Relaxed crystal structures

Mn2Pt3O8 (R-3m), relaxed in r2SCAN+U:
{"group": "R-3m", "cell": {"a": 6.22, "c": 14.23}, "sites": [["Mn", "6c", 0, 0, 0.3891], ["Pt", "9d", 0.5, 0, 0.5], ["O", "6c", 0, 0, 0.236], ["O", "18h", 0.8225, 0.1775, 0.4281]]}
